Relaxed structures: Fd-3m Si(111) on R-3c TeO3(10-11)

7 cells of Si(111) on 4 of TeO3(10-11), with [12-3] along [1-210]; the film is strained by +3.9% and −3.9% in the plane and +0.1% along its normal. The learned potential PET-MAD placed the film on the substrate, for up to three pairs of terminations. DFT then relaxed up to 6 Å on each side of the interface, with the rest of the substrate held and the rest of the film rigid, and the same atoms of each slab alone.

The strained slab of Fd-3m Si(111) alone (H7Si112), relaxed in r2SCAN+rVV10:
119
Lattice="-9.7661 0 0 -4.883 -9.1396 0 0 0 38.4" pbc="T T F"
Si -12.302 -9.093 7.194
Si -8.813 -7.788 7.193
Si -5.325 -6.483 7.193
Si -11.603 -5.176 7.192
Si -8.116 -3.871 7.195
Si -4.628 -2.565 7.194
Si -1.14 -1.26 7.194
Si -6.669 -8.252 7.804
Si -12.947 -6.946 7.804
Si -9.459 -5.641 7.805
Si -5.971 -4.336 7.805
Si -2.483 -3.03 7.804
Si -8.761 -1.724 7.804
Si -5.274 -0.418 7.804
Si -6.556 -8.299 10.178
Si -12.834 -6.993 10.179
Si -9.346 -5.687 10.179
Si -5.858 -4.382 10.179
Si -2.371 -3.075 10.179
Si -8.649 -1.77 10.179
Si -5.162 -0.465 10.178
Si -14.184 -8.762 10.949
Si -10.696 -7.457 10.949
Si -7.208 -6.152 10.949
Si -3.72 -4.846 10.949
Si -9.999 -3.539 10.948
Si -6.511 -2.234 10.949
Si -3.023 -0.928 10.949
Si -14.186 -8.76 13.31
Si -10.698 -7.454 13.31
Si -7.21 -6.148 13.31
Si -3.722 -4.843 13.31
Si -10 -3.537 13.31
Si -6.513 -2.231 13.31
Si -3.025 -0.926 13.31
Si -8.567 -7.912 14.097
Si -5.079 -6.606 14.097
Si -11.357 -5.3 14.097
Si -7.869 -3.994 14.097
Si -4.381 -2.689 14.097
Si -0.893 -1.383 14.097
Si -7.171 -0.077 14.097
Si -8.605 -7.889 16.449
Si -5.117 -6.584 16.449
Si -11.396 -5.278 16.449
Si -7.908 -3.972 16.449
Si -4.42 -2.667 16.449
Si -0.932 -1.361 16.449
Si -7.21 -0.055 16.449
Si -6.474 -8.347 17.236
Si -12.752 -7.041 17.236
Si -9.264 -5.735 17.236
Si -5.776 -4.43 17.236
Si -2.288 -3.124 17.236
Si -8.567 -1.818 17.236
Si -5.079 -0.513 17.236
Si -6.513 -8.325 19.589
Si -12.791 -7.019 19.589
Si -9.303 -5.713 19.589
Si -5.815 -4.407 19.589
Si -2.327 -3.102 19.589
Si -8.605 -1.796 19.589
Si -5.117 -0.49 19.589
Si -14.147 -8.782 20.376
Si -10.659 -7.476 20.376
Si -7.171 -6.171 20.376
Si -3.684 -4.865 20.376
Si -9.962 -3.559 20.376
Si -6.474 -2.254 20.376
Si -2.986 -0.948 20.376
Si -14.186 -8.76 22.729
Si -10.698 -7.454 22.729
Si -7.21 -6.148 22.729
Si -3.722 -4.843 22.729
Si -10 -3.537 22.729
Si -6.513 -2.231 22.729
Si -3.025 -0.926 22.729
Si -8.567 -7.912 23.515
Si -5.079 -6.606 23.515
Si -11.357 -5.3 23.515
Si -7.869 -3.994 23.515
Si -4.381 -2.689 23.515
Si -0.893 -1.383 23.515
Si -7.171 -0.077 23.515
Si -8.536 -7.924 25.862
Si -5.048 -6.619 25.862
Si -11.326 -5.313 25.862
Si -7.838 -4.007 25.862
Si -4.35 -2.702 25.862
Si -0.862 -1.396 25.862
Si -7.141 -0.09 25.862
Si -6.396 -8.387 26.643
Si -12.674 -7.081 26.643
Si -9.186 -5.775 26.643
Si -5.698 -4.47 26.643
Si -2.211 -3.164 26.643
Si -8.489 -1.858 26.643
Si -5.001 -0.553 26.643
Si -6.386 -8.389 28.992
Si -12.664 -7.083 28.992
Si -9.177 -5.777 28.992
Si -5.689 -4.472 28.992
Si -2.201 -3.166 28.992
Si -8.479 -1.86 28.992
Si -4.991 -0.555 28.992
Si -14.013 -8.852 29.747
Si -10.525 -7.546 29.747
Si -7.037 -6.24 29.747
Si -3.549 -4.935 29.747
Si -9.827 -3.629 29.747
Si -6.339 -2.323 29.747
Si -2.852 -1.018 29.747
H -13.994 -8.86 31.241
H -10.506 -7.554 31.241
H -7.018 -6.248 31.241
H -3.53 -4.943 31.241
H -9.809 -3.637 31.241
H -6.321 -2.331 31.241
H -2.833 -1.026 31.241
